Relaxed crystal structures

TiCuGa2 (P4/mmm), relaxed in r2SCAN:
{"group": "P4/mmm", "cell": {"a": 3.898, "c": 3.752}, "sites": [["Ti", "1a", 0, 0, 0], ["Cu", "1c", 0.5, 0.5, 0], ["Ga", "2e", 0, 0.5, 0.5]]}

CaTiSe2 (R-3m), relaxed in r2SCAN:
{"group": "R-3m", "cell": {"a": 4.001, "c": 19.436}, "sites": [["Ca", "3a", 0, 0, 0], ["Ti", "3b", 0, 0, 0.5], ["Se", "6c", 0, 0, 0.2425]]}

TiZn2Ge (P4/mmm), relaxed in r2SCAN:
{"group": "P4/mmm", "cell": {"a": 3.818, "c": 4.03}, "sites": [["Ti", "1a", 0, 0, 0], ["Zn", "2e", 0, 0.5, 0.5], ["Ge", "1c", 0.5, 0.5, 0]]}

TiPdCu2 (Pmmn), relaxed in r2SCAN:
{"group": "Pmmn", "origin": 2, "cell": {"a": 4.426, "b": 5.201, "c": 4.658}, "sites": [["Ti", "2a", 0.25, 0.25, 0.1482], ["Pd", "2b", 0.25, 0.75, 0.1552], ["Cu", "4e", 0.25, 0.5028, 0.6467]]}
